Relaxed structures from a DFT study of Ge on Si's site next to interstitial O in SiO2 (P3221)

They can include metastable forms, forms that only their symmetry keeps from distorting, and reference structures, such as a clean host or a free molecule. Many lattices were held, and may come from another functional. Learned potentials proposed many of the starting structures, and made any amorphous part.

A supercell with the defect (1 Ge, 49 O and 23 Si atoms), relaxed in r2SCAN:
73
Lattice="0 -8.5203 -5.416 0 8.5203 -5.416 9.8384 0 -5.416" pbc="T T T"
O 8.206 0.574 -13.743
O 8.712 3.095 -13.266
O 6.614 -1.333 -12.838
Si 9.708 -4.215 -12.646
Si 9.626 4.249 -12.61
Si 7.41 0.015 -12.451
O 8.834 -3.019 -12.004
O 8.665 5.399 -12.01
O 6.377 1.132 -11.93
O 3.311 -0.581 -11.478
O 5.588 3.61 -11.501
O 8.416 -0.469 -11.279
Si 3.8 -1.98 -10.838
Si 8.796 -1.964 -10.774
Si 6.192 2.282 -10.809
Si 8.678 6.509 -10.83
O 7.654 -6.092 -10.171
O 5.266 -1.788 -10.208
O 2.747 2.53 -10.196
O 7.63 2.574 -10.134
O 2.79 -2.456 -9.671
O 7.74 -2.512 -9.676
O 5.191 1.744 -9.662
O 0.291 1.762 -9.673
O 7.799 6 -9.565
Si 1.307 -2.255 -9.077
Si 8.674 -6.555 -9.009
Si 6.266 -2.289 -9.046
Si 3.737 2.021 -9.026
Si 8.655 2.044 -8.996
Si 6.448 6.292 -8.744
O 5.718 -3.663 -8.392
O 0.803 -3.639 -8.417
O 3.171 0.656 -8.38
O 5.735 4.9 -8.374
O 8.186 0.649 -8.344
O 3.822 -5.499 -7.96
O 1.283 -1.11 -7.932
O 6.326 -1.137 -7.926
O 3.838 3.147 -7.875
O 8.731 3.178 -7.843
Si 4.706 -4.326 -7.314
Si 2.164 0.062 -7.266
Si 7.226 -0.008 -7.224
Si 4.782 4.272 -7.218
O 3.575 -3.259 -6.836
O 1.206 1.214 -6.666
O 1.381 -7.389 -6.574
O 6.267 1.138 -6.625
O 3.841 5.414 -6.581
O 0.781 -4.869 -6.067
O 5.712 3.637 -6.055
O 8.121 -0.628 -6.026
O 3.016 -0.526 -6.019
O 0.698 3.681 -5.988
Ge 3.626 -2.079 -5.571
Si 1.293 -6.255 -5.423
O 5.382 -1.96 -5.424
Si 6.207 2.227 -5.437
Si 1.228 2.266 -5.432
O 2.727 2.425 -4.867
O 0.344 6.73 -4.873
O 0.433 -1.835 -4.727
O 5.184 1.697 -4.317
O 5.507 -1.173 -4.179
O 0.268 1.779 -4.232
O 2.862 -2.612 -4.108
Si 3.72 1.911 -3.7
Si 1.373 -2.336 -3.519
O 3.176 0.552 -3.032
O 0.78 -3.704 -2.918
O 1.394 -1.221 -2.352
Si 2.316 -0.02 -1.792

A supercell with the defect (1 Ge, 49 O and 23 Si atoms), relaxed in HSE06:
73
Lattice="0 -8.5203 -5.416 0 8.5203 -5.416 9.8384 0 -5.416" pbc="T T T"
O 8.207 0.585 -13.734
O 8.722 3.1 -13.272
O 6.628 -1.332 -12.842
Si 9.714 -4.216 -12.647
Si 9.632 4.249 -12.609
Si 7.417 0.014 -12.448
O 8.844 -3.027 -11.993
O 8.668 5.388 -12.003
O 6.384 1.122 -11.919
O 3.317 -0.592 -11.485
O 5.595 3.599 -11.513
O 8.423 -0.476 -11.285
Si 3.799 -1.985 -10.836
Si 8.793 -1.967 -10.773
Si 6.188 2.277 -10.809
Si 8.675 6.501 -10.832
O 7.639 -6.088 -10.156
O 5.255 -1.785 -10.194
O 2.73 2.531 -10.18
O 7.614 2.572 -10.121
O 2.78 -2.456 -9.68
O 7.728 -2.508 -9.687
O 5.175 1.746 -9.674
O 0.274 1.76 -9.686
O 7.789 6.001 -9.574
Si 1.303 -2.251 -9.081
Si 8.669 -6.55 -9.007
Si 6.265 -2.281 -9.044
Si 3.732 2.027 -9.024
Si 8.651 2.051 -8.997
Si 6.45 6.294 -8.741
O 0.808 -3.626 -8.407
O 5.725 -3.65 -8.382
O 3.177 0.668 -8.367
O 5.739 4.907 -8.364
O 8.195 0.659 -8.336
O 3.837 -5.487 -7.976
O 1.286 -1.094 -7.954
O 6.337 -1.128 -7.93
O 3.846 3.155 -7.881
O 8.737 3.188 -7.854
Si 4.715 -4.325 -7.316
Si 2.165 0.062 -7.269
Si 7.238 -0.007 -7.224
Si 4.789 4.271 -7.216
O 3.589 -3.266 -6.826
O 1.211 1.207 -6.661
O 1.392 -7.399 -6.563
O 6.284 1.134 -6.619
O 3.852 5.406 -6.57
O 0.783 -4.883 -6.078
O 5.716 3.626 -6.063
O 3.005 -0.55 -6.034
O 8.13 -0.639 -6.035
O 0.704 3.673 -5.996
Ge 3.618 -2.087 -5.574
Si 1.288 -6.262 -5.423
O 5.36 -1.945 -5.399
Si 6.206 2.223 -5.438
Si 1.225 2.262 -5.434
O 2.715 2.421 -4.858
O 0.335 6.721 -4.871
O 0.42 -1.834 -4.715
O 5.17 1.691 -4.336
O 5.5 -1.187 -4.178
O 0.254 1.783 -4.244
O 2.846 -2.614 -4.125
Si 3.719 1.916 -3.703
Si 1.37 -2.331 -3.519
O 3.183 0.565 -3.021
O 0.782 -3.693 -2.909
O 1.406 -1.214 -2.36
Si 2.325 -0.021 -1.791

A supercell with the defect (1 Ge, 49 O and 23 Si atoms), relaxed in PBEsol:
73
Lattice="0 -8.5203 -5.416 0 8.5203 -5.416 9.8384 0 -5.416" pbc="T T T"
O 8.201 0.553 -13.762
O 8.698 3.081 -13.247
O 6.606 -1.352 -12.817
Si 9.702 -4.218 -12.645
Si 9.623 4.25 -12.612
Si 7.403 0.014 -12.452
O 8.819 -3.009 -12.021
O 8.654 5.417 -12.034
O 6.359 1.141 -11.949
O 3.31 -0.557 -11.464
O 5.585 3.631 -11.481
O 8.418 -0.448 -11.267
Si 3.8 -1.973 -10.84
Si 8.799 -1.957 -10.777
Si 6.197 2.287 -10.808
Si 8.678 6.515 -10.833
O 7.676 -6.078 -10.189
O 5.28 -1.781 -10.223
O 2.769 2.531 -10.215
O 7.652 2.583 -10.151
O 2.802 -2.463 -9.657
O 7.756 -2.52 -9.663
O 0.311 1.75 -9.657
O 5.213 1.732 -9.642
O 7.81 5.979 -9.562
Si 1.306 -2.261 -9.076
Si 8.679 -6.561 -9.009
Si 6.268 -2.297 -9.048
Si 3.742 2.009 -9.025
Si 8.661 2.035 -8.997
Si 6.449 6.283 -8.743
O 0.801 -3.662 -8.434
O 5.72 -3.688 -8.408
O 3.172 0.63 -8.393
O 8.183 0.626 -8.362
O 5.731 4.879 -8.391
O 3.802 -5.509 -7.934
O 1.264 -1.123 -7.913
O 6.304 -1.15 -7.91
O 3.819 3.132 -7.857
O 8.717 3.161 -7.824
Si 4.7 -4.324 -7.31
Si 2.156 0.06 -7.262
Si 7.214 -0.007 -7.223
Si 4.771 4.272 -7.218
O 3.569 -3.236 -6.85
O 1.195 1.232 -6.682
O 1.359 -7.38 -6.594
O 6.25 1.156 -6.642
O 3.819 5.427 -6.6
O 0.783 -4.85 -6.049
O 8.114 -0.606 -6.007
O 3.003 -0.507 -5.993
O 0.696 3.705 -5.969
O 5.707 3.661 -6.037
Ge 3.629 -2.066 -5.569
Si 1.298 -6.252 -5.424
O 5.389 -1.925 -5.423
Si 6.212 2.239 -5.436
Si 1.235 2.277 -5.431
O 2.749 2.443 -4.882
O 0.355 6.742 -4.885
O 0.452 -1.828 -4.745
O 5.205 1.696 -4.294
O 5.514 -1.16 -4.171
O 0.291 1.77 -4.215
O 2.882 -2.626 -4.101
Si 3.724 1.91 -3.697
Si 1.38 -2.345 -3.523
O 3.171 0.534 -3.051
O 0.783 -3.729 -2.94
O 1.381 -1.238 -2.337
Si 2.308 -0.021 -1.795

A supercell with the defect (1 Ge, 49 O and 23 Si atoms), relaxed in RPBE:
73
Lattice="0 -8.5203 -5.416 0 8.5203 -5.416 9.8384 0 -5.416" pbc="T T T"
O 8.189 0.537 -13.78
O 8.678 3.068 -13.229
O 6.583 -1.36 -12.806
Si 9.698 -4.222 -12.64
Si 9.609 4.249 -12.609
Si 7.387 0.013 -12.459
O 8.806 -3.01 -12.021
O 6.339 1.149 -11.966
O 8.636 5.421 -12.035
O 3.312 -0.541 -11.464
O 5.591 3.651 -11.466
O 8.409 -0.437 -11.267
Si 3.797 -1.967 -10.843
Si 8.797 -1.951 -10.776
Si 6.207 2.294 -10.809
Si 8.677 6.524 -10.83
O 7.698 -6.059 -10.205
O 5.285 -1.775 -10.233
O 2.787 2.529 -10.225
O 7.676 2.587 -10.17
O 2.807 -2.467 -9.651
O 7.765 -2.526 -9.649
O 0.327 1.741 -9.641
O 5.238 1.727 -9.628
O 7.816 5.978 -9.55
Si 1.305 -2.263 -9.072
Si 8.681 -6.565 -9.009
Si 6.266 -2.299 -9.047
Si 3.753 1.998 -9.025
Si 8.675 2.03 -9.001
Si 6.442 6.277 -8.742
O 0.8 -3.674 -8.439
O 5.716 -3.7 -8.416
O 3.185 0.603 -8.411
O 8.192 0.61 -8.377
O 5.726 4.862 -8.402
O 3.797 -5.531 -7.908
O 1.254 -1.127 -7.897
O 6.286 -1.143 -7.909
O 3.806 3.115 -7.841
O 8.707 3.15 -7.812
Si 4.695 -4.329 -7.306
Si 2.162 0.062 -7.264
Si 7.211 -0.001 -7.229
Si 4.762 4.27 -7.216
O 3.548 -3.243 -6.86
O 1.205 1.249 -6.692
O 6.243 1.172 -6.655
O 1.343 -7.374 -6.605
O 3.799 5.43 -6.61
O 0.785 -4.838 -6.033
O 8.115 -0.589 -6.003
O 3.017 -0.488 -5.985
O 0.703 3.725 -5.962
O 5.708 3.683 -6.023
Ge 3.626 -2.07 -5.568
Si 1.304 -6.252 -5.421
O 5.4 -1.938 -5.434
Si 1.252 2.292 -5.431
Si 6.221 2.252 -5.436
O 2.774 2.469 -4.888
O 0.36 6.756 -4.887
O 0.459 -1.81 -4.755
O 5.228 1.697 -4.278
O 5.508 -1.154 -4.167
O 0.318 1.768 -4.206
O 2.881 -2.645 -4.09
Si 3.734 1.906 -3.696
Si 1.371 -2.35 -3.523
O 3.165 0.519 -3.071
O 0.763 -3.743 -2.956
O 1.363 -1.245 -2.327
Si 2.299 -0.02 -1.801
